Relaxed surfaces of TiMg2B6 (P6/mmm)

Miller indices refer to the conventional cell with roughly a = 3.1 Å, c = 10.2 Å. A slab's termination, or an adsorbate's site, needn't be the most stable one. Unless it was free, the lattice is the bulk crystal's, which may come from another functional.

A (0001) slab (24 B, 8 Mg and 4 Ti atoms), relaxed in r2SCAN with the first 22 atoms held:
36
Lattice="3.0468 0 0 0 5.2772 0 0 0 35.365" pbc="T T F"
B 1.523 0.88 12.667
B 0 1.759 12.667
B 0 3.518 12.667
B 1.523 4.398 12.667
Ti 0 0 14.262
Ti 1.523 2.639 14.262
B 1.523 0.88 15.858
B 0 1.759 15.858
B 0 3.518 15.858
B 1.523 4.398 15.858
Mg 0 0 17.683
Mg 1.523 2.639 17.683
B 1.523 0.88 19.429
B 0 1.759 19.429
B 0 3.518 19.429
B 1.523 4.398 19.429
Mg 0 0 21.175
Mg 1.523 2.639 21.175
B 1.523 0.88 22.999
B 0 1.759 22.999
B 0 3.518 22.999
B 1.523 4.398 22.999
Mg 0 0 7.54
B 1.523 0.922 9.098
B 0 1.772 9.104
B 0 3.505 9.104
B 1.523 4.355 9.098
Mg 0 0 10.838
Mg 1.523 2.639 10.828
Ti 0 0 24.615
Ti 1.523 2.639 24.606
B 1.523 0.87 26.141
B 1.523 4.407 26.141
B 0 1.74 26.16
B 0 3.537 26.16
Mg 1.523 2.639 27.807

A (0001) slab (12 B, 4 Mg and 2 Ti atoms), relaxed in r2SCAN with the first 9 atoms held:
18
Lattice="3.0468 0 0 -1.5234 2.6386 0 0 0 33.5404" pbc="T T F"
Mg 0 0 12.366
B 1.523 0.88 14.112
B 0 1.759 14.112
Mg 0 0 15.858
B 1.523 0.88 17.683
B 0 1.759 17.683
Ti 0 0 19.278
B 1.523 0.88 20.873
B 0 1.759 20.873
B 1.523 0.88 7.45
B 0 1.759 7.45
Ti 0 0 8.922
B 1.523 0.88 10.558
B 0 1.759 10.558
Mg 0 0 22.681
B 1.523 0.88 24.431
B 0 1.759 24.431
Mg 0 0 26.132
